Relaxed structures: amorphous B70Mg22Si8 oxynitride with 20% N

A learned potential made each cell by melting and quenching, and DFT then relaxed it at 0 K.

A cell of the glass, with its volume free (B31Mg10N11O46Si3), relaxed in r2SCAN+rVV10:
101
Lattice="10.4271 0 0 0 10.4271 0 0 0 10.4271" pbc="T T T"
N 9.961 3.042 0.06
O 6.359 0.72 0.182
O 9.855 7.603 0.324
B 3.086 9.527 0.339
Mg 5.093 5.585 0.521
O 2.231 8.553 0.724
O 1.442 4.233 0.779
O 3.639 0.085 1.037
N 8.438 1.436 1.143
O 6.25 4.036 1.078
Si 3 3.901 1.161
B 7.034 1.229 1.253
O 6.541 6.767 1.4
B 10.304 6.803 1.388
Mg 7.774 5.307 1.506
O 9.657 5.623 1.609
O 3.66 5.227 1.826
O 3.025 2.571 2.008
Mg 10.345 3.762 1.999
B 6.462 7.952 1.978
B 1.661 8.491 1.996
O 7.537 8.835 2.147
B 9.221 1.226 2.312
N 0.887 7.297 2.315
O 6.352 1.697 2.366
O 5.253 8.408 2.535
Si 6.357 3.351 2.556
Mg 2.968 0.777 2.76
B 8.569 9.159 2.931
O 1.767 9.51 2.886
O 9.267 10.345 2.861
O 9.967 2.106 2.979
N 7.624 4.199 3.221
O 5.139 3.599 3.626
B 1.014 6.691 3.638
Mg 3.881 5.699 3.662
B 5.353 8.986 3.777
O 9.15 8.395 3.933
O 4.58 10.122 4.015
Mg 0.383 10.001 4.183
N 10.187 6.252 4.303
O 2.171 6.459 4.31
B 8.994 7.05 4.285
B 7.914 4.912 4.362
O 1.609 1.17 4.53
O 0.702 4.006 4.473
N 7.732 6.429 4.523
B 4.236 3.221 4.566
B 10.101 4.875 4.687
B 6.436 7.034 4.687
O 6.215 8.436 4.684
O 5.361 6.228 4.816
N 3.91 1.85 4.872
B 4.748 0.667 4.999
Mg 10.157 2.262 4.951
O 3.604 4.291 5.172
B 2.503 1.738 5.326
N 8.876 4.311 5.315
O 9.73 0.388 5.586
Mg 1.88 4.994 5.76
O 5.528 0.427 6.056
B 8.718 0.074 6.408
Mg 4.914 5.278 6.474
O 2.185 2.312 6.581
N 7.743 1.121 6.777
Si 9.204 4.344 6.983
O 0.217 5.097 6.995
O 8.657 9.258 7.045
B 6.384 0.764 7.068
O 4.228 7.081 7.32
O 9.428 2.789 7.388
O 2.426 0.199 7.494
B 2.65 1.563 7.635
O 2.258 5.893 7.611
O 6.448 6.644 7.606
B 2.875 7.1 7.66
B 8.447 1.897 7.821
O 2.231 8.293 7.812
O 4.59 4.011 7.859
O 8.13 5.064 7.947
B 7.755 6.4 8.071
B 0.971 5.356 8.248
B 2.699 9.501 8.229
B 5.259 6.945 8.306
B 8.25 8.842 8.313
O 5.958 0.702 8.366
N 8.587 7.408 8.614
O 3.356 2.081 8.699
B 3.914 3.455 8.826
O 1.221 4.086 8.865
O 0.358 6.283 9.115
N 8.172 1.634 9.167
O 7.634 9.604 9.231
B 7.132 0.534 9.342
O 3.438 9.636 9.373
B 9.764 7.085 9.47
O 5.011 6.891 9.571
Mg 4.548 0.861 9.878
B 0.663 3.738 10.075
O 3.854 3.901 10.134
B 8.929 2.104 10.331

A cell of the glass, with its volume free (B29Mg9N11O44Si4), relaxed in r2SCAN+rVV10:
97
Lattice="10.3617 0 0 0 10.3617 0 0 0 10.3617" pbc="T T T"
B 6.974 7.176 0.218
N 9.697 8.347 0.212
B 6.055 3.212 0.294
O 7.14 4.042 0.261
O 4.542 10 0.415
O 8.142 6.469 0.671
N 6.415 8.37 0.785
B 3.822 0.74 0.866
O 8.324 0.813 0.863
O 6.154 1.947 0.86
B 9.345 7.231 0.951
Mg 0.758 3.311 1.131
B 7.04 0.999 1.258
Mg 9.5 9.786 1.69
B 6.984 9.061 1.935
Mg 7.849 4.746 1.981
O 10.037 6.632 1.999
O 6.527 0.037 2.159
N 3.633 0.857 2.245
O 9.497 3.564 2.222
O 2.445 3.067 2.282
O 4.425 4.387 2.612
O 8.064 8.635 2.605
B 3.063 4.21 2.799
B 2.882 1.815 2.927
O 0.263 0.022 3.087
B 8.896 2.788 3.138
B 0.233 7.233 3.08
O 1.527 7.7 3.094
O 6.74 5.818 3.211
O 7.517 3.063 3.333
Mg 4.985 0.03 3.505
O 2.316 5.031 3.548
Si 5.318 5.249 3.713
O 5.668 8.481 3.905
O 9.389 1.857 3.966
B 10.334 0.869 4.052
O 9.722 7.439 4.167
Mg 7.425 7.503 4.21
B 4.494 7.867 4.2
B 2.008 8.453 4.152
N 2.65 1.756 4.323
N 4.287 6.445 4.353
N 3.352 8.831 4.452
Si 6.682 2.745 4.725
O 5.702 1.477 4.763
O 5.601 4.009 4.799
Si 2.748 5.747 5.063
B 1.999 0.953 5.219
B 10.256 8.097 5.241
O 1.127 8.642 5.196
O 0.586 0.788 5.332
Mg 4.134 2.575 5.442
O 1.039 5.783 5.35
O 9.241 4.858 5.455
B 0.254 4.734 5.626
B 3.412 9.393 5.834
O 3.207 4.34 5.868
N 7.649 2.987 6.086
O 0.727 3.538 6.16
O 7.582 7.296 6.214
N 2.691 0.18 6.264
B 8.465 4.149 6.301
O 2.886 6.771 6.382
O 9.64 8.444 6.394
N 4.216 8.71 6.795
Si 2.165 3.69 6.943
B 4.003 7.29 6.929
B 8.537 7.728 6.997
Mg 0.601 9.983 7.083
O 3.076 2.37 7.267
B 7.885 2.8 7.518
B 3.025 0.869 7.582
O 8.484 4.187 7.71
O 4.842 6.549 7.741
B 4.595 9.432 7.976
O 4.25 0.382 8.13
O 1.768 4.671 8.144
O 7.912 1.881 8.408
O 8.772 7.564 8.383
O 1.819 0.689 8.467
O 9.695 9.792 8.61
B 5.538 7.238 8.683
N 5.282 8.628 8.962
B 9.402 8.588 9.197
B 1.391 4.5 9.448
Mg 9.23 1.096 9.525
Mg 8.497 5.076 9.451
O 6.431 6.549 9.494
B 1.829 1.335 9.715
O 0.146 4.653 9.969
O 0.633 1.693 10.271
N 3.139 1.696 10.285
B 3.498 3.075 10.276
O 4.776 3.601 10.262
O 2.398 4.014 10.287
B 5.379 9.064 10.326

A cell of the glass, with its volume free (B32Mg10N12O46Si3), relaxed in r2SCAN+rVV10:
103
Lattice="10.4507 0 0 0 10.4507 0 0 0 10.4507" pbc="T T T"
N 5.419 9.853 0.029
B 3.983 10.258 0.039
B 7.142 4.258 0.258
O 8.37 7.896 0.316
N 6.799 1.429 0.397
O 7.227 5.616 0.417
O 0.216 7.984 0.438
Si 6.896 7.185 0.487
N 3.014 9.578 0.777
B 6.381 0.11 0.876
O 8.138 3.466 0.852
Mg 10.315 4.305 0.932
B 9.524 8.225 1.059
B 7.752 2.156 1.168
N 2.09 4.511 1.185
B 0.772 1.06 1.327
O 1.176 2.323 1.636
B 2.301 3.163 1.562
O 3.638 7.369 1.757
B 3.447 8.774 1.848
O 3.544 2.612 1.903
N 6.1 7.662 1.869
N 6.858 10.076 2.191
O 0.545 0.162 2.295
O 8.36 1.594 2.251
B 4.898 6.93 2.262
O 9.425 8.788 2.295
O 9.719 4.87 2.656
Mg 2.807 5.665 2.79
B 6.508 8.747 2.816
B 7.835 0.46 2.864
B 10.439 9.516 2.871
B 4.089 3.025 3.08
O 4.819 5.893 3.1
O 3.767 9.273 3.075
O 5.358 2.771 3.519
B 9.753 4.36 3.8
O 1.442 6.562 3.831
O 3.232 3.834 3.878
B 3.541 10.26 3.987
O 8.377 0.193 4.078
O 0.444 9.101 4.072
N 6.488 8.317 4.175
N 4.382 0.812 4.537
B 0.429 6.837 4.52
B 5.358 1.867 4.608
Mg 5.78 6.395 4.747
N 2.395 10.365 4.885
O 9.848 3.935 4.97
B 1.193 9.734 5.054
B 2.744 3.565 5.183
O 9.888 6.916 5.317
B 8.195 0.294 5.441
B 3.222 1.029 5.545
B 6.869 8.656 5.456
O 2.59 2.316 5.613
O 6.023 2.079 5.755
O 4.188 6.616 5.916
N 2.436 4.722 5.959
O 7.178 5.253 6.028
O 8.785 1.342 6.067
B 3.029 6.041 6.175
N 7.539 9.695 6.183
O 0.525 9.553 6.284
O 6.593 7.481 6.431
Mg 9.167 4.719 6.601
Mg 9.218 8.353 6.572
B 7.44 6.399 6.72
O 3.748 0.728 6.911
B 1.568 5.191 7.003
Mg 5.755 0.371 7.097
Mg 6.419 3.477 7.142
O 2.053 6.535 7.108
B 8.83 1.94 7.298
O 8.358 3.182 7.496
O 8.511 6.573 7.547
O 0.445 4.673 7.591
B 0.852 9.23 7.58
Mg 5.026 7.089 7.691
O 1.587 1.675 8.144
O 5.271 5.057 8.13
Si 2.814 0.636 8.195
O 10.35 8.569 8.245
O 5.003 9.084 8.157
O 9.469 1.224 8.328
O 2.003 9.611 8.259
O 6.065 1.778 8.425
Si 0.305 1.765 9.118
B 0.621 4.604 9.087
O 2.078 4.761 9.204
Mg 9.584 7.101 9.252
B 5.121 4.591 9.39
B 5.546 8.933 9.389
O 6.127 7.625 9.544
O 3.569 0.801 9.586
B 6.273 2.199 9.676
O 0.212 3.246 9.669
O 10.261 5.471 9.814
N 6.125 3.646 9.955
Mg 1.38 9.245 10.16
O 4.146 5.012 10.289
O 0.517 0.717 10.427
B 2.771 4.794 10.37

A cell of the glass, with its volume free (B29Mg9N11O44Si4), relaxed in r2SCAN+rVV10:
97
Lattice="10.3109 0 0 0 10.3109 0 0 0 10.3109" pbc="T T T"
B 7.186 3.348 0.005
B 6.261 0.237 0.064
Mg 8.768 1.569 0.071
N 5.842 3.868 0.091
O 2.115 8.949 0.234
O 5.86 7.364 0.621
O 7.34 0.335 0.697
B 0.867 2.32 0.776
B 3.056 3.557 0.761
N 0.157 1.11 0.975
B 1.358 6.088 0.977
O 7.944 3.214 1.147
Si 9.852 8.077 1.22
N 2.101 2.676 1.433
B 5.342 4.292 1.387
O 0.146 6.587 1.356
N 3.907 4.501 1.521
O 2.432 6.508 1.711
O 8.33 8.014 1.721
B 0.754 0.205 1.843
O 4.326 9.153 1.822
Si 5.23 7.84 2.039
B 3.619 5.807 2.065
O 0.369 9.17 2.138
B 2.69 1.685 2.335
Mg 2.455 8.576 2.369
O 1.955 0.483 2.495
B 7.575 3.621 2.503
O 6.225 4.411 2.456
N 4.51 6.582 2.827
O 3.904 1.726 2.926
B 7.759 8.331 2.897
O 6.426 8.39 3.045
O 8.59 4.416 3.088
O 7.122 2.476 3.277
Mg 4.577 10.232 3.477
O 0.472 5.096 3.633
B 9.792 4.106 3.665
B 7.281 1.29 3.944
O 8.514 8.545 4.049
Mg 5.244 2.669 4.094
Mg 5.544 5.505 4.139
N 8.576 0.723 4.275
N 10.128 2.882 4.32
O 1.626 7.425 4.252
O 3.199 9.143 4.282
O 6.086 0.762 4.351
B 9.703 1.527 4.719
O 4.159 4.188 4.69
B 8.529 9.713 4.806
Si 0.941 6.031 4.88
B 2.377 8.354 4.963
B 0.987 2.428 5.107
B 2.895 4.157 5.143
O 2.255 2.919 5.272
O 6.923 6.169 5.395
N 0.497 1.154 5.592
O 2.233 5.288 5.573
O 6.572 3.807 5.746
O 10.049 6.353 5.839
Mg 8.466 7.337 5.824
B 7.055 5.01 6.113
O 8.519 9.357 6.133
O 2.142 8.574 6.314
Mg 1.728 0.29 6.85
O 7.526 1.038 7.004
B 8.199 10.274 7.186
Mg 6.865 2.735 7.415
O 7.692 5.069 7.378
B 2.226 8.106 7.663
O 8.767 7.461 8.015
O 1.68 6.862 8.131
O 3.682 8.245 8.118
O 3.005 1.185 8.162
O 4.984 2.774 8.198
O 1.473 9.255 8.337
O 8.719 9.828 8.414
Si 8.492 5.891 8.507
B 3.649 2.257 8.62
O 5.731 7.095 8.618
B 4.363 7.153 8.599
B 9.161 8.584 8.759
O 9.744 5.006 8.903
B 2.283 6.079 9.067
O 3.666 6.097 9.142
O 7.678 2.767 9.207
Mg 3.452 9.866 9.378
B 4.875 3.443 9.459
O 5.207 0.19 9.699
N 3.506 3.183 9.744
B 0.38 4.483 9.713
B 1.097 8.93 9.663
O 7.571 6.161 9.824
B 6.388 6.849 9.817
N 10.049 8.522 9.903
O 0.241 3.192 10.143
N 1.543 5.292 10.087

A cell of the glass, with its volume free (B31Mg10N11O46Si3), relaxed in r2SCAN+rVV10:
101
Lattice="10.7079 0 0 0 10.7079 0 0 0 10.7079" pbc="T T T"
Si 10.03 0.755 0.003
N 4.854 9.995 0.166
Si 9.384 3.6 0.309
B 7.84 5.768 0.306
O 0.671 1.516 0.549
Mg 2.764 2.559 0.722
B 4.558 0.363 0.838
O 4.227 3.856 0.831
O 8.121 4.516 0.779
Mg 6.185 8.5 0.895
O 6.865 6.474 0.981
B 8.369 9.703 1.049
B 3.695 5.031 1.226
N 9.551 10.5 1.33
O 4.26 1.373 1.546
N 4.516 6.18 1.474
O 2.352 5.069 1.634
O 10.22 3.334 1.69
B 0.442 2.156 1.8
B 5.889 5.782 1.783
Mg 5.724 2.921 1.863
O 7.749 9.091 2.182
O 1.724 2.513 2.439
B 4.091 7.236 2.377
B 9.906 0.095 2.698
O 6.143 4.836 2.695
O 5.003 8.165 2.717
B 2.168 5.767 2.805
N 10.66 1.298 2.997
O 7.193 2.19 2.999
O 2.808 7.041 2.95
Mg 9.115 2.667 3.402
B 8.157 9.331 3.479
B 1.159 1.957 3.6
O 9.332 10.054 3.711
O 1.559 5.352 3.922
B 6.758 2.33 4.31
O 7.431 8.898 4.495
N 5.468 2.635 4.744
Mg 5.733 4.689 4.689
Mg 5.506 8.372 4.705
O 1.421 2.34 4.827
O 9.699 3.962 4.939
Mg 2.106 6.916 5.06
O 7.947 2.453 5.174
O 6.33 6.487 5.177
O 3.624 8.17 5.282
B 8.477 3.727 5.443
Mg 0.893 4.166 5.429
B 2.792 9.226 5.473
N 3.019 10.608 5.548
O 1.409 8.694 5.622
O 5.433 10.294 5.796
B 4.282 0.355 5.921
O 7.597 4.678 5.909
B 7.349 6.055 5.929
B 4.974 2.75 6.1
Mg 8.087 8.887 6.254
Mg 1.731 1.196 6.352
O 1.233 5.838 6.479
B 0.466 9.195 6.507
O 4.981 4.077 6.578
O 8.252 6.912 6.576
O 10.016 8.299 6.695
N 4.445 1.578 6.814
O 6.051 8.45 7.018
B 9.516 7.063 7.134
B 5.892 9.922 7.126
N 0.498 10.43 7.095
O 7.362 10.388 7.221
O 1.403 2.987 7.333
O 9.246 1.018 7.663
B 0.85 6.041 7.766
B 7.941 0.723 7.876
B 5.071 4.713 7.938
O 5.872 5.966 7.859
B 10.3 0.197 8.044
O 3.674 7.336 8.029
N 10.121 6.191 8.078
Si 5.309 7.448 8.082
B 4.657 1.081 8.17
N 5.057 10.392 8.305
O 3.717 4.968 8.398
B 3.08 6.148 8.4
B 1.752 3.155 8.551
O 7.193 1.442 8.76
O 1.743 6.186 8.774
O 5.781 3.897 8.897
O 4.496 1.881 9.316
B 9.552 5.658 9.29
O 10.418 10.633 9.394
O 5.561 8.258 9.491
B 5.138 9.629 9.534
B 5.462 2.825 9.599
O 2.005 3.174 9.764
O 10.08 4.502 9.841
O 8.484 6.293 9.923
B 7.535 1.951 9.981
N 8.878 2.054 10.482
O 6.428 2.484 10.639
O 7.735 9.551 10.625

A cell of the glass, with its volume free (B30Mg9N12O44Si4), relaxed in r2SCAN+rVV10:
99
Lattice="10.3168 0 0 0 10.3168 0 0 0 10.3168" pbc="T T T"
B 3.644 6.296 0.027
O 2.851 9.403 0.037
O 2.378 6.333 0.195
B 5.553 6.44 0.23
N 6.88 6.843 0.433
O 3.794 2.698 0.516
B 2.331 2.634 0.733
B 9.168 8.282 0.787
B 5.643 0.355 1.027
O 4.574 6.225 1.201
O 6.006 2.869 1.339
O 0.1 8.269 1.261
O 1.984 1.306 1.353
B 4.672 3.147 1.413
Si 2.883 10.215 1.447
N 1.919 3.696 1.747
B 7.177 7.383 1.729
O 4.496 0.229 1.761
N 6.898 0.705 1.752
O 9.817 3.339 1.773
N 8.097 8.441 1.799
B 0.555 4.103 1.977
B 6.592 2.01 2.256
Mg 0.232 1.673 2.449
O 4.253 3.91 2.524
B 2.909 4.265 2.511
Si 7.903 9.941 2.621
O 2.227 9.499 2.711
O 9.403 0.158 2.846
N 0.412 5.406 2.755
O 6.525 6.859 2.862
O 2.747 5.445 3.248
B 9.448 5.427 3.229
Mg 4.682 5.96 3.158
Mg 0.435 8.957 3.193
B 1.525 6.068 3.332
O 6.68 2.41 3.577
N 8.3 5.404 3.77
B 7.055 5.968 3.837
O 6.992 9.583 3.956
O 1.515 7.244 4.054
O 0.504 2.233 4.366
B 5.9 2.214 4.682
O 4.203 7.207 4.681
N 6.055 5.656 4.835
B 1.735 2.199 4.922
B 7.373 8.648 4.884
O 5.104 1.163 4.996
O 2.609 3.235 5.079
O 8.693 8.378 5.077
Si 2.695 7.553 5.239
O 0.473 9.534 5.318
O 2.171 1.018 5.574
B 5.434 6.874 5.568
O 6.27 8.111 5.57
Mg 4.847 9.619 5.562
B 1.766 9.979 5.579
N 5.972 3.236 5.777
B 6.447 4.598 5.756
Mg 9.6 2.354 5.917
N 2.828 9.09 5.851
B 9.434 9.279 5.999
O 8.758 0.254 6.097
Mg 3.918 2.168 6.257
O 2.251 6.384 6.333
Mg 2.034 4.327 6.617
O 0.047 4.005 6.69
O 7.309 4.873 6.767
O 7.882 2.199 6.935
B 6.562 2.496 6.921
O 4.96 6.554 6.887
O 9.469 8.572 7.288
B 8.442 0.853 7.37
B 10.213 5.006 7.58
B 7.818 5.807 7.617
B 1.756 6.68 7.644
O 4.885 9.867 7.605
O 2.858 2.908 7.713
O 5.683 1.944 7.823
O 9.796 1.276 7.917
O 9.115 5.663 8.015
O 1.11 5.535 8.102
B 5.526 6.598 8.129
O 7.549 0.156 8.227
N 6.992 6.759 8.286
O 1.949 7.809 8.284
Mg 3.068 9.45 8.339
Si 5.966 0.407 8.449
O 1.783 0.871 8.403
B 0.432 0.519 8.513
B 2.138 2.27 8.648
B 9.503 8.739 8.619
O 0.135 9.657 9.149
N 4.771 6.415 9.347
B 7.594 7.24 9.533
N 8.801 8.014 9.68
O 1.662 2.803 9.784
O 5.594 0.222 9.991
Mg 1.481 8.006 10.24
